Relaxed surfaces of Fe2CoAl8 (C2/m)

Miller indices refer to the conventional cell with roughly a = 16.3 Å, b = 4.1 Å, c = 5.0 Å, beta = 107.1°. A slab's termination, or an adsorbate's site, needn't be the most stable one. Unless it was free, the lattice is the bulk crystal's, which may come from another functional.

A (40-1) slab (32 Al, 4 Co and 8 Fe atoms), relaxed in RPBE with the first 18 atoms held:
44
Lattice="8.1947 0 0 -2.0512 10.9686 0 0 0 21.3529" pbc="T T F"
Co 2.049 0.469 9.21
Co 6.146 0.469 9.21
Fe 2.047 7.117 9.285
Fe 6.144 7.117 9.285
Al -0.004 9.075 9.608
Al 4.094 9.075 9.608
Al 0 0.193 10.507
Al 4.097 0.193 10.507
Al 2.048 4.931 10.625
Al 6.145 4.931 10.625
Al -0.002 6.69 10.676
Al 4.096 6.69 10.676
Al 2.048 1.716 11.35
Al 6.146 1.716 11.35
Al -0.001 3.475 11.402
Al 4.096 3.475 11.402
Al 2.047 8.213 11.52
Al 6.144 8.213 11.52
Al 6.147 5.273 7.732
Al 4.039 6.91 7.949
Al 2.042 4.841 7.977
Al 0.054 6.912 7.952
Al 6.135 10.346 8.09
Al 2.056 10.412 8.067
Al 0.603 2.349 8.718
Al 3.459 2.365 8.715
Al 6.132 2.882 8.78
Fe -0.081 4.678 9.095
Fe 4.173 4.681 9.079
Al 0.064 10.298 12.598
Al 4.041 10.274 12.552
Fe 4.095 1.3 12.736
Fe 0 1.425 12.726
Co 4.099 7.827 12.715
Co -0.004 7.88 12.686
Fe 2.123 3.723 12.883
Fe 6.065 3.714 12.896
Al 4.09 5.467 13.207
Al 1.435 6.052 13.256
Al 6.74 6.054 13.259
Al -0.004 3.617 14.029
Al 1.975 1.534 14.073
Al 6.214 1.511 14.065
Al 4.097 3.133 14.278

A (40-1) slab (32 Al, 4 Co and 8 Fe atoms), relaxed in RPBE with the first 23 atoms held:
44
Lattice="8.1947 0 0 -2.0512 10.9686 0 0 0 21.3529" pbc="T T F"
Al 6.147 5.273 6.482
Al 2.042 4.841 6.727
Al 0.054 6.912 6.702
Al 4.039 6.91 6.699
Al 6.135 10.346 6.84
Al 2.056 10.412 6.817
Al 0.603 2.349 7.468
Al 3.459 2.365 7.465
Al 6.132 2.882 7.53
Fe -0.081 4.678 7.845
Fe 4.173 4.681 7.829
Co 2.049 0.469 7.96
Co 6.146 0.469 7.96
Fe 2.047 7.117 8.035
Fe 6.144 7.117 8.035
Al -0.004 9.075 8.358
Al 4.094 9.075 8.358
Al 0 0.193 9.257
Al 4.097 0.193 9.257
Al 2.048 4.931 9.375
Al 6.145 4.931 9.375
Al -0.002 6.69 9.426
Al 4.096 6.69 9.426
Al 2.035 1.755 10.041
Al 6.164 1.701 10.078
Al 4.114 3.432 10.095
Al -0.013 3.562 10.147
Al 2.065 8.265 10.362
Al 6.123 8.307 10.372
Al 0.052 10.318 11.305
Al 4.014 10.269 11.333
Co -0.005 7.884 11.449
Fe 4.098 1.296 11.467
Fe 0.008 1.455 11.451
Co 4.1 7.811 11.5
Fe 2.128 3.727 11.611
Fe 6.067 3.713 11.627
Al 4.086 5.44 11.92
Al 1.433 6.048 12.001
Al 6.723 6.061 11.997
Al 1.978 1.539 12.789
Al 6.226 1.52 12.796
Al 0 3.62 12.77
Al 4.101 3.124 13.008

A (40-1) slab with N added as an adsorbate (32 Al, 4 Co, 8 Fe and 1 N atoms), relaxed in RPBE with the first 23 atoms held:
45
Lattice="8.1947 0 0 -2.0512 10.9686 0 0 0 21.3529" pbc="T T F"
Al 6.147 5.273 6.482
Al 2.042 4.841 6.727
Al 0.054 6.912 6.702
Al 4.039 6.91 6.699
Al 6.135 10.346 6.84
Al 2.056 10.412 6.817
Al 0.603 2.349 7.468
Al 3.459 2.365 7.465
Al 6.132 2.882 7.53
Fe -0.081 4.678 7.845
Fe 4.173 4.681 7.829
Co 2.049 0.469 7.96
Co 6.146 0.469 7.96
Fe 2.047 7.117 8.035
Fe 6.144 7.117 8.035
Al -0.004 9.075 8.358
Al 4.094 9.075 8.358
Al 0 0.193 9.257
Al 4.097 0.193 9.257
Al 2.048 4.931 9.375
Al 6.145 4.931 9.375
Al -0.002 6.69 9.426
Al 4.096 6.69 9.426
Al 2.044 1.736 10.063
Al 6.166 1.676 10.108
Al 4.117 3.4 10.098
Al -0.01 3.593 10.169
Al 2.055 8.24 10.345
Al 6.114 8.286 10.416
Fe 0.024 1.514 11.318
Al 0.147 10.308 11.327
Al 3.881 10.254 11.371
Fe 4.101 1.213 11.541
Co 4.067 7.794 11.514
Co 0.002 7.858 11.467
Fe 2.142 3.708 11.596
Fe 6.065 3.694 11.613
Al 4.105 5.409 11.907
Al 1.459 6.015 12.006
Al 6.757 6.003 12.005
Al 6.393 1.541 12.937
Al 1.831 1.553 12.939
Al 0.01 3.574 12.856
Al 4.106 3.078 12.997
N 0.015 1.743 13.515

A (40-1) slab (48 Al, 6 Co and 12 Fe atoms), relaxed in RPBE with the first 28 atoms held:
66
Lattice="8.1947 0 0 -2.0512 10.9686 0 0 0 24.9593" pbc="T T F"
Al 0 0.193 10.507
Al 4.097 0.193 10.507
Al 2.048 4.931 10.625
Al 6.145 4.931 10.625
Al -0.002 6.69 10.676
Al 4.096 6.69 10.676
Al 2.048 1.716 11.35
Al 6.146 1.716 11.35
Al -0.001 3.475 11.402
Al 4.096 3.475 11.402
Al 2.047 8.213 11.52
Al 6.144 8.213 11.52
Al -0.001 10.299 12.419
Al 4.096 10.299 12.419
Fe 0 1.289 12.741
Fe 4.097 1.289 12.741
Co -0.002 7.937 12.817
Co 4.095 7.937 12.817
Fe 2.048 3.617 12.892
Fe 6.145 3.617 12.892
Al -0.003 5.575 13.214
Al 4.094 5.575 13.214
Al 2.047 7.661 14.113
Al 6.144 7.661 14.113
Al 2.048 1.431 14.231
Al 6.146 1.431 14.231
Al -0.001 3.19 14.283
Al 4.096 3.19 14.283
Al 6.196 5.013 7.848
Al 2.03 5.1 7.805
Al 4.053 0.355 7.881
Al -0.016 6.874 7.925
Al 4.129 6.881 7.928
Al 6.116 9.453 8.548
Al -0.065 2.215 8.695
Al 2.602 2.724 8.732
Al 5.427 2.663 8.73
Co 1.897 0.466 9.033
Co 6.25 0.459 9.038
Fe 0.031 4.682 9.121
Fe 4.095 4.681 9.085
Fe 6.153 7.021 9.198
Fe 2.05 7.071 9.187
Al 3.462 9.139 9.219
Al 0.564 9.134 9.26
Al 0.008 9.181 14.933
Al 4.075 9.179 14.933
Al 6.139 10.849 14.866
Al 2.042 10.965 14.931
Al 2.042 4.767 15.223
Al 6.172 4.704 15.288
Al -0.007 6.738 16.112
Al 4.131 6.76 16.132
Fe 6.134 8.727 16.314
Fe 2.04 8.863 16.315
Co 0.049 4.258 16.401
Co 4.083 4.327 16.364
Fe 1.939 0.178 16.496
Fe 6.221 0.178 16.504
Al -0.045 1.875 16.755
Al 2.571 2.528 16.867
Al 5.495 2.475 16.89
Al 4.072 0.059 17.597
Al 0.059 8.939 17.654
Al 4.012 8.948 17.665
Al 6.136 10.532 17.872

A (40-1) slab (48 Al, 6 Co and 12 Fe atoms), relaxed in RPBE with the first 31 atoms held:
66
Lattice="8.1947 0 0 -2.0512 10.9686 0 0 0 24.9593" pbc="T T F"
Al 4.053 0.355 6.631
Al 6.196 5.013 6.598
Al 2.03 5.1 6.555
Al -0.016 6.874 6.675
Al 4.129 6.881 6.678
Al 6.116 9.453 7.298
Al -0.065 2.215 7.445
Al 2.602 2.724 7.482
Al 5.427 2.663 7.48
Co 1.897 0.466 7.783
Co 6.25 0.459 7.788
Fe 4.095 4.681 7.835
Fe 0.031 4.682 7.871
Fe 6.153 7.021 7.948
Fe 2.05 7.071 7.937
Al 0.564 9.134 8.01
Al 3.462 9.139 7.969
Al 0 0.193 9.257
Al 4.097 0.193 9.257
Al 2.048 4.931 9.375
Al 6.145 4.931 9.375
Al -0.002 6.69 9.426
Al 4.096 6.69 9.426
Al 2.048 1.716 10.1
Al 6.146 1.716 10.1
Al -0.001 3.475 10.152
Al 4.096 3.475 10.152
Al 2.047 8.213 10.27
Al 6.144 8.213 10.27
Al -0.001 10.299 11.169
Al 4.096 10.299 11.169
Fe -0.005 1.303 11.471
Fe 4.096 1.3 11.474
Fe 2.059 3.638 11.635
Co -0.007 7.912 11.566
Co 4.097 7.9 11.571
Fe 6.147 3.655 11.666
Al -0.011 5.571 11.942
Al 4.145 5.539 11.975
Al 2.012 1.41 12.939
Al 2.044 7.629 12.883
Al 6.142 7.61 12.87
Al 6.171 1.431 12.951
Al 0.022 3.216 13.023
Al 4.094 3.149 13.078
Al 6.124 10.826 13.603
Al 4.087 0.008 13.671
Al 0 9.166 13.672
Al 4.062 9.16 13.674
Al 2.072 4.795 13.935
Al 6.197 4.658 14.115
Al 0.024 6.724 14.867
Al 4.157 6.743 14.891
Co 4.067 4.309 15.137
Fe 6.12 8.709 15.057
Fe 2.025 8.862 15.06
Fe 1.914 0.166 15.222
Fe 6.197 0.164 15.241
Co 0.138 4.242 15.161
Al -0.103 1.867 15.477
Al 2.486 2.543 15.594
Al 5.409 2.42 15.657
Al 4.036 0.041 16.339
Al 0.04 8.933 16.394
Al 3.998 8.938 16.408
Al 6.12 10.527 16.606

A (40-1) slab (48 Al, 6 Co and 12 Fe atoms), relaxed in RPBE with the first 35 atoms held:
66
Lattice="8.1947 0 0 -2.0512 10.9686 0 0 0 24.9593" pbc="T T F"
Al 6.136 10.532 5.838
Al 4.012 8.948 6.045
Al 4.072 0.059 6.112
Al 0.059 8.939 6.056
Al 2.571 2.528 6.842
Al 5.495 2.475 6.82
Al -0.045 1.875 6.955
Fe 1.939 0.178 7.213
Fe 6.221 0.178 7.205
Co 0.049 4.258 7.308
Co 4.083 4.327 7.345
Fe 6.134 8.727 7.395
Fe 2.04 8.863 7.395
Al -0.007 6.738 7.597
Al 4.131 6.76 7.577
Al 6.172 4.704 8.421
Al 2.042 4.767 8.486
Al 0.008 9.181 8.777
Al 4.075 9.179 8.776
Al 6.139 10.849 8.844
Al 2.042 10.965 8.778
Al -0.001 3.19 9.426
Al 4.096 3.19 9.426
Al 2.048 1.431 9.478
Al 6.146 1.431 9.478
Al 2.047 7.661 9.596
Al 6.144 7.661 9.596
Al -0.003 5.575 10.495
Al 4.094 5.575 10.495
Fe 2.048 3.617 10.817
Fe 6.145 3.617 10.817
Co -0.002 7.937 10.893
Co 4.095 7.937 10.893
Fe 0 1.289 10.968
Fe 4.097 1.289 10.968
Al 0.024 10.286 11.265
Al 4.024 10.289 11.275
Al 2.052 8.326 12.232
Al 4.09 3.446 12.286
Al 0.018 3.494 12.263
Al 6.161 8.327 12.284
Al 2.007 1.681 12.392
Al 6.157 1.703 12.404
Al 8.151 0.069 13.022
Al 6.155 4.91 13.04
Al 2.087 4.971 13.015
Al 0.017 6.736 13.047
Al 4.064 0.147 13.134
Al 4.132 6.82 13.082
Fe 6.22 6.995 14.527
Fe 2.061 7.081 14.545
Al 0.44 9.11 14.505
Co 1.792 0.47 14.627
Co 6.184 0.451 14.633
Fe 0.114 4.656 14.558
Fe 4.109 4.699 14.588
Al 3.272 9.186 14.677
Al -0.173 2.173 14.893
Al 2.46 2.775 14.93
Al 5.282 2.62 14.986
Al 5.988 9.458 15.071
Al 3.906 0.397 15.781
Al 6.242 4.931 15.792
Al 0.012 6.797 15.828
Al 4.192 6.891 15.777
Al 2.096 5.129 15.919

A (40-1) slab with H added as an adsorbate (48 Al, 6 Co, 12 Fe and 1 H atoms), relaxed in RPBE with the first 31 atoms held:
67
Lattice="8.1947 0 0 -2.0512 10.9686 0 0 0 24.9593" pbc="T T F"
Al 4.053 0.355 6.631
Al 6.196 5.013 6.598
Al 2.03 5.1 6.555
Al -0.016 6.874 6.675
Al 4.129 6.881 6.678
Al 6.116 9.453 7.298
Al -0.065 2.215 7.445
Al 2.602 2.724 7.482
Al 5.427 2.663 7.48
Co 1.897 0.466 7.783
Co 6.25 0.459 7.788
Fe 4.095 4.681 7.835
Fe 0.031 4.682 7.871
Fe 6.153 7.021 7.948
Fe 2.05 7.071 7.937
Al 0.564 9.134 8.01
Al 3.462 9.139 7.969
Al 0 0.193 9.257
Al 4.097 0.193 9.257
Al 2.048 4.931 9.375
Al 6.145 4.931 9.375
Al -0.002 6.69 9.426
Al 4.096 6.69 9.426
Al 2.048 1.716 10.1
Al 6.146 1.716 10.1
Al -0.001 3.475 10.152
Al 4.096 3.475 10.152
Al 2.047 8.213 10.27
Al 6.144 8.213 10.27
Al -0.001 10.299 11.169
Al 4.096 10.299 11.169
Fe -0.005 1.294 11.465
Fe 4.096 1.301 11.484
Co 4.099 7.915 11.547
Fe 2.061 3.631 11.618
Co -0.01 7.912 11.57
Fe 6.15 3.64 11.651
Al -0.003 5.571 11.943
Al 4.167 5.561 11.996
Al 2.01 1.402 12.941
Al 2.054 7.619 12.889
Al 6.129 7.596 12.881
Al 6.172 1.435 12.954
Al 0.035 3.216 13.006
Al 4.092 3.159 13.073
Al 6.109 10.814 13.605
Al 4.06 9.096 13.7
Al -0.006 9.16 13.674
Al 2.043 10.961 13.665
Al 2.102 4.809 13.909
Al 6.201 4.623 14.084
Al 0.022 6.724 14.866
Co 0.169 4.249 15.134
Al 4.27 6.694 15.132
Fe 6.112 8.696 15.08
Fe 2.013 8.858 15.069
Fe 1.909 0.174 15.214
Fe 6.184 0.173 15.24
Co 4.071 4.334 15.195
Al -0.119 1.882 15.458
Al 2.481 2.565 15.601
Al 5.364 2.423 15.686
Al 4.021 0.034 16.335
H 4.169 5.353 16.416
Al 0.029 8.937 16.397
Al 3.982 8.975 16.431
Al 6.117 10.552 16.593

A (40-1) slab with H added as an adsorbate (48 Al, 6 Co, 12 Fe and 1 H atoms), relaxed in RPBE with the first 31 atoms held:
67
Lattice="8.1947 0 0 -2.0512 10.9686 0 0 0 24.9593" pbc="T T F"
Al 4.053 0.355 6.631
Al 6.196 5.013 6.598
Al 2.03 5.1 6.555
Al -0.016 6.874 6.675
Al 4.129 6.881 6.678
Al 6.116 9.453 7.298
Al -0.065 2.215 7.445
Al 2.602 2.724 7.482
Al 5.427 2.663 7.48
Co 1.897 0.466 7.783
Co 6.25 0.459 7.788
Fe 4.095 4.681 7.835
Fe 0.031 4.682 7.871
Fe 6.153 7.021 7.948
Fe 2.05 7.071 7.937
Al 0.564 9.134 8.01
Al 3.462 9.139 7.969
Al 0 0.193 9.257
Al 4.097 0.193 9.257
Al 2.048 4.931 9.375
Al 6.145 4.931 9.375
Al -0.002 6.69 9.426
Al 4.096 6.69 9.426
Al 2.048 1.716 10.1
Al 6.146 1.716 10.1
Al -0.001 3.475 10.152
Al 4.096 3.475 10.152
Al 2.047 8.213 10.27
Al 6.144 8.213 10.27
Al -0.001 10.299 11.169
Al 4.096 10.299 11.169
Fe 0.005 1.304 11.461
Fe 4.09 1.306 11.465
Fe 6.123 3.543 11.519
Co 0.02 7.964 11.545
Co 4.101 7.938 11.561
Fe 2.03 3.652 11.65
Al 3.737 5.621 12.033
Al 0.25 5.659 12.024
Al 6.17 1.424 12.928
Al 6.187 7.625 12.924
Al 2.063 7.772 12.932
Al 2.036 1.474 12.966
Al 4.083 3.208 13.024
Al -0.075 3.254 12.964
Al 6.06 4.849 13.485
Al -2 10.911 13.638
Al 4.123 0.026 13.679
Al 0.029 9.095 13.748
Al 4.164 9.129 13.738
Al 1.884 4.585 14.235
Co -0.476 4.408 15.106
Co 4.224 4.537 15.068
Fe 2.067 0.283 15.232
Fe 6.32 0.272 15.207
Fe 6.199 8.897 15.157
Fe 2.15 8.998 15.151
Al 3.253 6.778 15.355
Al 0.259 2.126 15.465
Al 5.845 2.708 15.54
Al 6.216 6.469 15.573
Al 3.073 2.474 15.66
H -0.442 5.677 16.131
Al 0.097 8.807 16.32
Al 4.224 0.141 16.383
Al 4.154 9.08 16.445
Al -1.941 10.769 16.593

A (40-1) slab with H added as an adsorbate (48 Al, 6 Co, 12 Fe and 1 H atoms), relaxed in RPBE with the first 31 atoms held:
67
Lattice="8.1947 0 0 -2.0512 10.9686 0 0 0 24.9593" pbc="T T F"
Al 4.053 0.355 6.631
Al 6.196 5.013 6.598
Al 2.03 5.1 6.555
Al -0.016 6.874 6.675
Al 4.129 6.881 6.678
Al 6.116 9.453 7.298
Al -0.065 2.215 7.445
Al 2.602 2.724 7.482
Al 5.427 2.663 7.48
Co 1.897 0.466 7.783
Co 6.25 0.459 7.788
Fe 4.095 4.681 7.835
Fe 0.031 4.682 7.871
Fe 6.153 7.021 7.948
Fe 2.05 7.071 7.937
Al 0.564 9.134 8.01
Al 3.462 9.139 7.969
Al 0 0.193 9.257
Al 4.097 0.193 9.257
Al 2.048 4.931 9.375
Al 6.145 4.931 9.375
Al -0.002 6.69 9.426
Al 4.096 6.69 9.426
Al 2.048 1.716 10.1
Al 6.146 1.716 10.1
Al -0.001 3.475 10.152
Al 4.096 3.475 10.152
Al 2.047 8.213 10.27
Al 6.144 8.213 10.27
Al -0.001 10.299 11.169
Al 4.096 10.299 11.169
Fe -0.011 1.298 11.465
Fe 4.101 1.306 11.474
Fe 2.072 3.552 11.537
Co -0.025 7.962 11.544
Fe 6.157 3.64 11.644
Co 4.101 7.94 11.553
Al 4.399 5.612 12.007
Al -0.237 5.657 12.019
Al 2.013 1.408 12.927
Al 2.013 7.616 12.896
Al 6.142 7.684 12.925
Al 6.167 1.468 12.965
Al 4.094 3.205 13.039
Al 0.071 3.256 12.957
Al 2.109 4.866 13.526
Al 6.102 10.865 13.629
Al 4.081 0.028 13.67
Al -0.001 9.091 13.725
Al 4.029 9.075 13.752
Al 6.272 4.592 14.124
Co 0.432 4.355 15.097
Co 3.936 4.519 15.116
Fe 1.891 0.229 15.192
Fe 6.071 8.84 15.23
Fe 2.003 9.007 15.157
Fe 6.145 0.269 15.252
Al 4.993 6.686 15.333
Al -0.255 2.068 15.432
Al 2.34 2.674 15.532
Al 2.165 6.585 15.536
Al 5.148 2.483 15.664
H -1.347 7.611 15.846
Al 0.005 8.927 16.337
Al 3.964 0.15 16.378
Al 3.964 9.023 16.438
Al 6.112 10.759 16.609

A (40-1) slab with O added as an adsorbate (48 Al, 6 Co, 12 Fe and 1 O atoms), relaxed in RPBE with the first 35 atoms held:
67
Lattice="8.1947 0 0 -2.0512 10.9686 0 0 0 24.9593" pbc="T T F"
Al 6.136 10.532 5.838
Al 4.012 8.948 6.045
Al 4.072 0.059 6.112
Al 0.059 8.939 6.056
Al 2.571 2.528 6.842
Al 5.495 2.475 6.82
Al -0.045 1.875 6.955
Fe 1.939 0.178 7.213
Fe 6.221 0.178 7.205
Co 0.049 4.258 7.308
Co 4.083 4.327 7.345
Fe 6.134 8.727 7.395
Fe 2.04 8.863 7.395
Al -0.007 6.738 7.597
Al 4.131 6.76 7.577
Al 6.172 4.704 8.421
Al 2.042 4.767 8.486
Al 0.008 9.181 8.777
Al 4.075 9.179 8.776
Al 6.139 10.849 8.844
Al 2.042 10.965 8.778
Al -0.001 3.19 9.426
Al 4.096 3.19 9.426
Al 2.048 1.431 9.478
Al 6.146 1.431 9.478
Al 2.047 7.661 9.596
Al 6.144 7.661 9.596
Al -0.003 5.575 10.495
Al 4.094 5.575 10.495
Fe 2.048 3.617 10.817
Fe 6.145 3.617 10.817
Co -0.002 7.937 10.893
Co 4.095 7.937 10.893
Fe 0 1.289 10.968
Fe 4.097 1.289 10.968
Al 0.048 10.284 11.318
Al 3.908 10.286 11.303
Al 4.093 3.432 12.313
Al 0.014 3.497 12.267
Al 6.182 8.241 12.262
Al 2.056 8.271 12.254
Al 1.997 1.703 12.411
Al 6.137 1.718 12.417
Al 8.08 0.041 12.94
Al 2.11 4.931 13.026
Al 6.152 4.908 13.017
Al 0.042 6.674 13.034
Al 4.136 6.832 13.093
Al 4.035 0.202 13.203
Co 1.683 0.349 14.466
Co 6.211 0.378 14.523
Fe 4.133 4.71 14.536
Fe 6.27 6.973 14.507
Fe 2.061 7.058 14.516
Al 0.301 9 14.489
Fe 0.145 4.63 14.563
Al -0.232 2.162 14.871
Al 3.128 9.205 14.887
Al 5.869 9.399 14.995
Al 2.47 2.639 15.11
Al 5.171 2.493 15.225
Al 6.251 4.847 15.727
Al 4.231 6.883 15.747
Al 3.641 0.219 15.876
Al 2.156 5.1 15.878
Al 0.033 6.713 15.85
O 3.778 1.959 16.362

A (40-1) slab with O added as an adsorbate (48 Al, 6 Co, 12 Fe and 1 O atoms), relaxed in RPBE with the first 35 atoms held:
67
Lattice="8.1947 0 0 -2.0512 10.9686 0 0 0 24.9593" pbc="T T F"
Al 6.136 10.532 5.838
Al 4.012 8.948 6.045
Al 4.072 0.059 6.112
Al 0.059 8.939 6.056
Al 2.571 2.528 6.842
Al 5.495 2.475 6.82
Al -0.045 1.875 6.955
Fe 1.939 0.178 7.213
Fe 6.221 0.178 7.205
Co 0.049 4.258 7.308
Co 4.083 4.327 7.345
Fe 6.134 8.727 7.395
Fe 2.04 8.863 7.395
Al -0.007 6.738 7.597
Al 4.131 6.76 7.577
Al 6.172 4.704 8.421
Al 2.042 4.767 8.486
Al 0.008 9.181 8.777
Al 4.075 9.179 8.776
Al 6.139 10.849 8.844
Al 2.042 10.965 8.778
Al -0.001 3.19 9.426
Al 4.096 3.19 9.426
Al 2.048 1.431 9.478
Al 6.146 1.431 9.478
Al 2.047 7.661 9.596
Al 6.144 7.661 9.596
Al -0.003 5.575 10.495
Al 4.094 5.575 10.495
Fe 2.048 3.617 10.817
Fe 6.145 3.617 10.817
Co -0.002 7.937 10.893
Co 4.095 7.937 10.893
Fe 0 1.289 10.968
Fe 4.097 1.289 10.968
Al 0.165 10.285 11.324
Al 4.002 10.287 11.281
Al 6.124 8.277 12.25
Al 4.104 3.45 12.296
Al -0.029 3.492 12.251
Al 2.02 8.267 12.29
Al 2.053 1.718 12.405
Al 6.188 1.689 12.367
Al 0.079 0.051 12.974
Al 2 4.885 13.037
Al 6.12 4.976 12.989
Al 4.042 6.676 13.025
Al -0.043 6.835 13.089
Al 4.166 0.212 13.311
Al 4.021 9.059 14.361
Co 1.985 0.399 14.508
Co 6.528 0.515 14.518
Fe -0.148 4.697 14.54
Fe 2.031 6.983 14.505
Fe 5.998 7.049 14.499
Fe 4.082 4.644 14.57
Al 0.304 2.238 14.854
Al 5.868 2.804 14.882
Al 3.091 2.465 15.048
Al -1.512 9.367 14.981
Al 1.226 9.228 15.396
Al 1.914 4.818 15.724
Al -0.075 6.895 15.713
Al 3.974 6.763 15.835
Al 6.096 5.135 15.925
Al 4.791 0.406 16.072
O 2.02 9.976 16.801

A (40-1) slab with O added as an adsorbate (48 Al, 6 Co, 12 Fe and 1 O atoms), relaxed in RPBE with the first 31 atoms held:
67
Lattice="8.1947 0 0 -2.0512 10.9686 0 0 0 24.9593" pbc="T T F"
Al 4.053 0.355 6.631
Al 6.196 5.013 6.598
Al 2.03 5.1 6.555
Al -0.016 6.874 6.675
Al 4.129 6.881 6.678
Al 6.116 9.453 7.298
Al -0.065 2.215 7.445
Al 2.602 2.724 7.482
Al 5.427 2.663 7.48
Co 1.897 0.466 7.783
Co 6.25 0.459 7.788
Fe 4.095 4.681 7.835
Fe 0.031 4.682 7.871
Fe 6.153 7.021 7.948
Fe 2.05 7.071 7.937
Al 0.564 9.134 8.01
Al 3.462 9.139 7.969
Al 0 0.193 9.257
Al 4.097 0.193 9.257
Al 2.048 4.931 9.375
Al 6.145 4.931 9.375
Al -0.002 6.69 9.426
Al 4.096 6.69 9.426
Al 2.048 1.716 10.1
Al 6.146 1.716 10.1
Al -0.001 3.475 10.152
Al 4.096 3.475 10.152
Al 2.047 8.213 10.27
Al 6.144 8.213 10.27
Al -0.001 10.299 11.169
Al 4.096 10.299 11.169
Fe -0.01 1.302 11.462
Fe 4.105 1.306 11.464
Co 4.094 7.931 11.546
Co -0.015 7.958 11.538
Fe 2.064 3.571 11.555
Fe 6.16 3.637 11.639
Al -0.093 5.632 11.982
Al 4.307 5.597 12.017
Al 2.019 1.418 12.932
Al 1.994 7.585 12.948
Al 6.157 7.673 12.91
Al 6.172 1.467 12.967
Al 0.065 3.239 12.996
Al 4.096 3.183 13.033
Al 2.102 4.792 13.632
Al 6.093 10.852 13.614
Al 4.105 0.032 13.684
Al -0.007 9.173 13.722
Al 4.028 9.017 13.761
Al 6.242 4.536 14.046
Co 4.032 4.521 15.093
Fe 6.105 8.795 15.116
Fe 1.961 8.966 15.116
Fe 6.182 0.24 15.246
Fe 1.922 0.296 15.154
Co 0.273 4.396 15.184
Al -0.181 2.017 15.447
Al 2.426 2.69 15.546
Al 5.193 6.624 15.491
Al 5.201 2.451 15.687
Al 2.368 6.512 15.695
Al -0.094 7.646 15.881
O 0.65 6.038 16.26
Al 3.962 0.083 16.388
Al 3.973 8.942 16.398
Al -1.963 10.624 16.577

A (40-1) slab with H added as an adsorbate (32 Al, 4 Co, 8 Fe and 1 H atoms), relaxed in RPBE with the first 23 atoms held:
45
Lattice="8.1947 0 0 -2.0512 10.9686 0 0 0 21.3529" pbc="T T F"
Al 6.147 5.273 6.482
Al 2.042 4.841 6.727
Al 0.054 6.912 6.702
Al 4.039 6.91 6.699
Al 6.135 10.346 6.84
Al 2.056 10.412 6.817
Al 0.603 2.349 7.468
Al 3.459 2.365 7.465
Al 6.132 2.882 7.53
Fe -0.081 4.678 7.845
Fe 4.173 4.681 7.829
Co 2.049 0.469 7.96
Co 6.146 0.469 7.96
Fe 2.047 7.117 8.035
Fe 6.144 7.117 8.035
Al -0.004 9.075 8.358
Al 4.094 9.075 8.358
Al 0 0.193 9.257
Al 4.097 0.193 9.257
Al 2.048 4.931 9.375
Al 6.145 4.931 9.375
Al -0.002 6.69 9.426
Al 4.096 6.69 9.426
Al 2.031 1.712 10.066
Al 6.157 1.711 10.079
Al 4.102 3.436 10.102
Al -0.01 3.55 10.144
Al 2.063 8.235 10.349
Al 6.146 8.304 10.338
Al 4.035 10.279 11.308
Fe 4.09 1.289 11.483
Fe -0.005 1.449 11.456
Co 4.127 7.822 11.485
Co -0.006 7.905 11.505
Al 0.14 10.276 11.464
Fe 2.115 3.741 11.624
Fe 6.06 3.729 11.638
Al 4.062 5.457 11.927
Al 1.394 6.056 12.026
Al 6.697 6.098 12.005
H 0.027 8.933 12.73
Al 6.217 1.522 12.801
Al 1.96 1.564 12.805
Al -0.016 3.611 12.771
Al 4.096 3.136 12.997

A (40-1) slab with OH added as an adsorbate (32 Al, 4 Co, 8 Fe, 1 H and 1 O atoms), relaxed in RPBE with the first 23 atoms held:
46
Lattice="8.1947 0 0 -2.0512 10.9686 0 0 0 21.3529" pbc="T T F"
Al 6.147 5.273 6.482
Al 2.042 4.841 6.727
Al 0.054 6.912 6.702
Al 4.039 6.91 6.699
Al 6.135 10.346 6.84
Al 2.056 10.412 6.817
Al 0.603 2.349 7.468
Al 3.459 2.365 7.465
Al 6.132 2.882 7.53
Fe -0.081 4.678 7.845
Fe 4.173 4.681 7.829
Co 2.049 0.469 7.96
Co 6.146 0.469 7.96
Fe 2.047 7.117 8.035
Fe 6.144 7.117 8.035
Al -0.004 9.075 8.358
Al 4.094 9.075 8.358
Al 0 0.193 9.257
Al 4.097 0.193 9.257
Al 2.048 4.931 9.375
Al 6.145 4.931 9.375
Al -0.002 6.69 9.426
Al 4.096 6.69 9.426
Al 2.033 1.735 10.052
Al 6.161 1.703 10.089
Al 4.104 3.425 10.084
Al -0.019 3.547 10.143
Al 6.138 8.341 10.346
Al 2.079 8.212 10.424
Al 4.015 10.265 11.314
Fe 4.082 1.301 11.425
Al 0.08 10.352 11.382
Fe 0.015 1.438 11.466
Co 4.164 7.785 11.508
Co -0.022 7.882 11.458
Fe 2.106 3.705 11.572
Fe 6.019 3.715 11.657
Al 4.013 5.39 11.944
Al 1.343 5.98 11.999
Al 6.615 6.094 11.976
Al 6.202 1.5 12.788
Al -0.032 3.606 12.753
Al 1.956 1.583 12.916
Al 4.032 3.058 13.116
O 2.921 2.233 14.508
H 3.362 1.549 15.041

A (40-1) slab with OH added as an adsorbate (32 Al, 4 Co, 8 Fe, 1 H and 1 O atoms), relaxed in RPBE with the first 23 atoms held:
46
Lattice="8.1947 0 0 -2.0512 10.9686 0 0 0 21.3529" pbc="T T F"
Al 6.147 5.273 6.482
Al 2.042 4.841 6.727
Al 0.054 6.912 6.702
Al 4.039 6.91 6.699
Al 6.135 10.346 6.84
Al 2.056 10.412 6.817
Al 0.603 2.349 7.468
Al 3.459 2.365 7.465
Al 6.132 2.882 7.53
Fe -0.081 4.678 7.845
Fe 4.173 4.681 7.829
Co 2.049 0.469 7.96
Co 6.146 0.469 7.96
Fe 2.047 7.117 8.035
Fe 6.144 7.117 8.035
Al -0.004 9.075 8.358
Al 4.094 9.075 8.358
Al 0 0.193 9.257
Al 4.097 0.193 9.257
Al 2.048 4.931 9.375
Al 6.145 4.931 9.375
Al -0.002 6.69 9.426
Al 4.096 6.69 9.426
Al 2.047 1.762 10.035
Al 6.159 1.701 10.075
Al 4.118 3.421 10.085
Al -0.01 3.563 10.15
Al 2.058 8.256 10.352
Al 6.113 8.272 10.408
Al 0.05 10.322 11.276
Al 3.993 10.264 11.321
Fe 0.015 1.435 11.425
Fe 4.104 1.336 11.499
Co 4.066 7.788 11.506
Co 0.002 7.865 11.459
Fe 2.148 3.717 11.595
Fe 6.064 3.7 11.613
Al 4.11 5.382 11.913
Al 1.482 6.031 11.996
Al 6.748 6.012 12.005
Al 1.986 1.529 12.763
Al 6.234 1.51 12.772
Al 0.013 3.598 12.763
Al 4.112 3.11 13.268
O 4.102 3.099 15.024
H 4.136 3.916 15.538
